Relaxed crystal structures

LaCdO (P4/nmm), relaxed in r2SCAN:
{"group": "P4/nmm", "origin": 2, "cell": {"a": 4.069, "c": 8.477}, "sites": [["La", "2c", 0.25, 0.25, 0.1428], ["Cd", "2c", 0.25, 0.25, 0.5731], ["O", "2a", 0.75, 0.25, 0]]}

LaCdO (P4/nmm), relaxed in r2SCAN:
{"group": "P4/nmm", "origin": 2, "cell": {"a": 4.192, "c": 8.26}, "sites": [["La", "2c", 0.25, 0.25, 0.1403], ["Cd", "2b", 0.75, 0.25, 0.5], ["O", "2a", 0.75, 0.25, 0]]}

La10Sn4O3 (I4/mmm), relaxed in r2SCAN:
{"group": "I4/mmm", "cell": {"a": 5.006, "c": 37.282}, "sites": [["La", "4c", 0, 0.5, 0], ["La", "4e", 0, 0, 0.0682], ["La", "4e", 0, 0, 0.2125], ["La", "8g", 0, 0.5, 0.1358], ["Sn", "4e", 0, 0, 0.301], ["Sn", "4e", 0, 0, 0.4317], ["O", "2a", 0, 0, 0], ["O", "4e", 0, 0, 0.1389]]}
